Relaxed crystal structures

Ti2NbB4 (Immm), relaxed in r2SCAN:
{"group": "Immm", "cell": {"a": 3.061, "b": 3.286, "c": 13.815}, "sites": [["Ti", "4i", 0, 0, 0.1863], ["Nb", "2b", 0, 0.5, 0.5], ["B", "4i", 0, 0, 0.3657], ["B", "4j", 0.5, 0, 0.4334]]}

TiNiB3 (Cmcm), relaxed in r2SCAN:
{"group": "Cmcm", "cell": {"a": 3.148, "b": 17.602, "c": 3}, "sites": [["Ti", "4c", 0, 0.0757, 0.25], ["Ni", "4c", 0, 0.7934, 0.25], ["B", "4c", 0, 0.3751, 0.25], ["B", "4c", 0, 0.475, 0.25], ["B", "4c", 0, 0.6767, 0.25]]}

YMoB4 (Pbam), no spin, relaxed in r2SCAN:
{"group": "Pbam", "cell": {"a": 6.024, "b": 11.639, "c": 3.623}, "sites": [["Y", "4g", 0.1272, 0.1496, 0], ["Mo", "4g", 0.1284, 0.417, 0], ["B", "4h", 0.2858, 0.3142, 0.5], ["B", "4h", 0.3661, 0.4681, 0.5], ["B", "4h", 0.3862, 0.0473, 0.5], ["B", "4h", 0.4759, 0.1932, 0.5]]}

YMoB4 (P6/mmm), no spin, relaxed in r2SCAN:
{"group": "P6/mmm", "cell": {"a": 3.126, "c": 7.143}, "sites": [["Y", "1a", 0, 0, 0], ["Mo", "1b", 0, 0, 0.5], ["B", "4h", "1/3", "2/3", 0.2749]]}
